Relaxed surfaces of Sr2Bi2O7 (Imma)

Miller indices refer to the conventional cell with roughly a = 7.8 Å, b = 10.8 Å, c = 7.9 Å. A slab's termination, or an adsorbate's site, needn't be the most stable one. Unless it was free, the lattice is the bulk crystal's, which may come from another functional.

A (100) slab (12 Bi, 42 O and 12 Sr atoms), relaxed in r2SCAN+rVV10:
66
Lattice="7.8616 0 0 0 10.7702 0 0 0 27.0861" pbc="T T F"
Bi 5.847 8.078 7.687
Sr 4.806 2.693 7.896
O 4.633 6.469 7.967
O 4.633 9.686 7.967
O 2.938 1.325 8.407
O 2.938 4.06 8.407
O 5.71 1.095 9.519
O 5.71 4.29 9.519
O 6.784 8.078 9.542
Sr 0.175 0.236 9.725
Sr 0.175 5.149 9.725
Bi 3.925 5.411 9.656
Bi 3.925 10.744 9.656
O 0.985 2.693 9.773
O 2.165 6.4 9.816
O 2.165 9.755 9.816
O 4.505 6.662 11.284
O 4.505 9.493 11.284
O 3.591 1.275 11.354
O 3.591 4.11 11.354
Bi 6.004 8.078 11.546
Bi 2.071 2.693 11.574
Sr 5.944 2.693 11.601
Sr 1.959 8.078 11.558
O 7.471 6.629 11.826
O 7.471 9.526 11.826
O 0.55 1.276 11.94
O 0.55 4.109 11.94
O 6.144 1.011 13.543
O 2.808 2.693 13.543
O 6.144 4.375 13.543
Bi 0.06 5.4 13.543
Sr 3.995 5.429 13.543
O 1.82 6.441 13.543
O 5.28 8.078 13.543
O 1.82 9.714 13.543
Sr 3.995 10.726 13.543
Bi 0.06 10.755 13.543
O 0.55 1.276 15.146
O 0.55 4.109 15.146
O 7.471 6.629 15.26
O 7.471 9.526 15.26
Bi 2.071 2.693 15.512
Sr 5.944 2.693 15.485
Sr 1.959 8.078 15.528
Bi 6.004 8.078 15.54
O 3.591 1.275 15.732
O 3.591 4.11 15.732
O 4.505 6.662 15.802
O 4.505 9.493 15.802
O 0.985 2.693 17.313
O 2.165 6.4 17.27
O 2.165 9.755 17.27
Sr 0.175 0.236 17.361
Sr 0.175 5.149 17.361
Bi 3.925 5.411 17.43
Bi 3.925 10.744 17.43
O 6.784 8.078 17.545
O 5.71 1.095 17.567
O 5.71 4.29 17.567
O 2.938 1.325 18.679
O 2.938 4.06 18.679
O 4.633 6.469 19.119
O 4.633 9.686 19.119
Sr 4.806 2.693 19.19
Bi 5.847 8.078 19.399

A (100) slab (12 Bi, 42 O and 12 Sr atoms), relaxed in r2SCAN+rVV10 with the first 22 atoms held:
66
Lattice="7.8616 0 0 0 10.7702 0 0 0 25.4358" pbc="T T F"
O 0.467 1.276 11.595
O 0.467 4.109 11.595
O 7.395 6.661 11.595
O 7.395 9.494 11.595
Bi 1.965 2.693 11.893
Sr 5.896 2.693 11.893
Sr 1.965 8.078 11.893
Bi 5.896 8.078 11.893
O 3.464 1.276 12.19
O 3.464 4.109 12.19
O 4.398 6.661 12.19
O 4.398 9.494 12.19
Sr 0 0 13.84
Bi 3.931 0 13.84
O 5.705 1.025 13.84
O 1.152 2.693 13.84
O 5.705 4.36 13.84
Sr 0 5.385 13.84
Bi 3.931 5.385 13.84
O 2.157 6.41 13.84
O 6.709 8.078 13.84
O 2.157 9.745 13.84
O 3.679 1.318 7.704
O 3.677 4.061 7.709
O 4.182 6.703 7.704
O 4.184 9.446 7.709
Sr 5.991 2.692 8.037
Sr 1.871 8.077 8.037
Bi 2.223 2.687 8.106
Bi 5.639 8.073 8.106
O 0.593 1.334 8.293
O 0.593 4.04 8.305
O 7.268 6.719 8.293
O 7.268 9.425 8.305
Bi 0.001 0 9.875
O 6.108 1.064 9.904
O 6.107 4.321 9.905
Sr 3.929 5.383 9.858
Bi 7.861 5.385 9.875
O 1.754 6.449 9.904
O 1.755 9.706 9.905
Sr 3.932 10.768 9.858
O 2.907 2.678 10.048
O 4.955 8.063 10.048
O 3.43 4.08 15.508
O 4.431 9.465 15.508
O 3.395 1.25 15.713
O 4.466 6.635 15.713
Sr 5.87 2.643 15.764
Bi 1.84 2.68 15.83
O 0.167 4.019 15.826
Sr 1.991 8.029 15.764
Bi 6.022 8.065 15.83
O 7.694 9.404 15.826
O 0.305 1.271 16.108
O 7.557 6.656 16.108
Bi 0.295 5.164 17.529
Bi 7.566 10.549 17.529
Sr 3.932 5.168 17.682
Sr 3.93 10.553 17.682
O 5.986 1.031 17.819
O 1.896 3.531 17.785
O 1.875 6.416 17.819
O 5.966 8.916 17.785
O 6.305 4.647 18.112
O 1.557 10.032 18.112

A (100) slab (20 Bi, 70 O and 20 Sr atoms), relaxed in r2SCAN+rVV10 with the first 44 atoms held:
110
Lattice="7.8616 0 0 0 10.7702 0 0 0 33.2265" pbc="T T F"
Sr 0 0 13.84
Bi 3.931 0 13.84
O 5.705 1.025 13.84
O 1.152 2.693 13.84
O 5.705 4.36 13.84
Sr 0 5.385 13.84
Bi 3.931 5.385 13.84
O 2.157 6.41 13.84
O 6.709 8.078 13.84
O 2.157 9.745 13.84
O 3.464 1.276 15.491
O 3.464 4.109 15.491
O 4.398 6.661 15.491
O 4.398 9.494 15.491
Bi 1.965 2.693 15.788
Sr 5.896 2.693 15.788
Sr 1.965 8.078 15.788
Bi 5.896 8.078 15.788
O 0.467 1.276 16.086
O 0.467 4.109 16.086
O 7.395 6.661 16.086
O 7.395 9.494 16.086
Bi 0 0 17.736
Sr 3.931 0 17.736
O 6.087 1.025 17.736
O 2.778 2.693 17.736
O 6.087 4.36 17.736
Bi 0 5.385 17.736
Sr 3.931 5.385 17.736
O 1.774 6.41 17.736
O 5.083 8.078 17.736
O 1.774 9.745 17.736
O 0.467 1.276 19.386
O 0.467 4.109 19.386
O 7.395 6.661 19.386
O 7.395 9.494 19.386
Bi 1.965 2.693 19.683
Sr 5.896 2.693 19.683
Sr 1.965 8.078 19.683
Bi 5.896 8.078 19.683
O 3.464 1.276 19.981
O 3.464 4.109 19.981
O 4.398 6.661 19.981
O 4.398 9.494 19.981
O 3.699 1.33 7.707
O 3.698 4.055 7.707
O 4.163 6.715 7.707
O 4.163 9.441 7.707
Sr 6.005 2.693 8.014
Sr 1.857 8.078 8.014
Bi 2.229 2.692 8.115
Bi 5.633 8.078 8.115
O 0.607 1.337 8.264
O 0.606 4.047 8.265
O 7.255 6.722 8.264
O 7.255 9.432 8.265
Bi 0 0 9.848
Bi 0 5.385 9.848
Sr 3.931 0 9.889
O 6.109 1.063 9.865
O 6.109 4.322 9.865
Sr 3.931 5.385 9.889
O 1.752 6.448 9.865
O 1.753 9.708 9.865
O 2.914 2.692 10.053
O 4.948 8.077 10.053
O 0.478 1.256 11.549
O 0.478 4.129 11.549
O 7.384 6.642 11.549
O 7.383 9.514 11.549
Bi 1.95 2.693 11.899
Sr 5.852 2.693 11.872
Sr 2.01 8.078 11.872
Bi 5.911 8.078 11.899
O 3.447 1.27 12.222
O 3.447 4.116 12.222
O 4.414 6.655 12.222
O 4.414 9.501 12.222
Sr 0.052 0.111 21.533
Sr 7.81 5.496 21.533
O 1.267 2.439 21.634
Bi 3.949 5.378 21.65
O 6.594 7.825 21.634
Bi 3.912 10.763 21.65
O 5.672 1.038 21.731
O 5.708 4.343 21.673
O 2.19 6.423 21.731
O 2.154 9.728 21.673
O 3.452 4.035 23.296
O 4.409 9.42 23.296
O 3.399 1.208 23.546
O 0.264 4.044 23.49
O 4.462 6.593 23.546
O 7.598 9.43 23.49
Bi 1.871 2.65 23.628
Sr 5.904 2.665 23.621
Bi 5.991 8.035 23.628
Sr 1.958 8.051 23.621
O 0.297 1.285 23.899
O 7.564 6.67 23.899
Bi 0.298 5.127 25.252
Bi 7.564 10.512 25.252
Sr 3.916 5.129 25.478
Sr 3.946 10.514 25.478
O 5.997 0.992 25.621
O 1.873 3.503 25.575
O 1.864 6.377 25.621
O 5.989 8.888 25.575
O 6.298 4.521 25.75
O 1.564 9.906 25.75
